Relaxed crystal structures

Pt3P2S8 (P-3m1), relaxed in HSE06:
{"group": "P-3m1", "cell": {"a": 7.256, "c": 7.641}, "sites": [["Pt", "3e", 0.5, 0, 0], ["P", "2d", "1/3", "2/3", 0.3082], ["S", "2d", "1/3", "2/3", 0.5563], ["S", "6i", 0.1888, 0.8112, 0.1627]]}

NaScP2S6 (Fdd2), relaxed in HSE06:
{"group": "Fdd2", "cell": {"a": 8.449, "b": 11.308, "c": 21.735}, "sites": [["Na", "8a", 0, 0, 0], ["Sc", "8a", 0, 0, 0.3367], ["P", "16b", 0.107, 0.4427, 0.674], ["S", "16b", -0.0061, 0.2722, 0.8501], ["S", "16b", 0.032, 0.237, 0.5035], ["S", "16b", 0.0282, 0.2741, 0.6679]]}

NaScP2S6 (P-31c), relaxed in HSE06:
{"group": "P-31c", "cell": {"a": 6.3, "c": 14.766}, "sites": [["Na", "2d", "2/3", "1/3", 0.25], ["Sc", "2a", 0, 0, 0.25], ["P", "4f", "1/3", "2/3", 0.1758], ["S", "12i", 0.2929, 0.3389, 0.1376]]}

AgPtPS2 (Cmc21), relaxed in HSE06:
{"group": "Cmc2_1", "cell": {"a": 3.688, "b": 17.271, "c": 5.736}, "sites": [["Ag", "4a", 0, 0.0356, 0], ["Pt", "4a", 0, 0.3111, 0.0092], ["P", "4a", 0, 0.2676, 0.4032], ["S", "4a", 0, 0.1026, 0.6032], ["S", "4a", 0, 0.3636, 0.6256]]}

AgPtPS2 (P21/c), relaxed in HSE06:
{"group": "P2_1/c", "cell": {"a": 7.06, "b": 8.301, "c": 7.665, "beta": 111.12}, "sites": [["Ag", "4e", 0.5186, 0.1575, 0.8019], ["Pt", "4e", 0.1198, 0.0046, 0.2507], ["P", "4e", 0.0345, 0.1639, -0.0075], ["S", "4e", 0.2869, 0.2866, 0.9702], ["S", "4e", 0.1823, 0.6619, 1.0195]]}

AgPtPS2 (P21/c), relaxed in HSE06:
{"group": "P2_1/c", "cell": {"a": 13.165, "b": 5.666, "c": 5.727, "beta": 105.71}, "sites": [["Ag", "4e", 0.9006, 0.2089, 0.4521], ["Pt", "4e", 0.3209, 0.4964, 0.3007], ["P", "4e", 0.2854, 0.1213, 0.4034], ["S", "4e", 0.1198, 0.0816, 0.2593], ["S", "4e", 0.363, 0.8886, 0.2131]]}
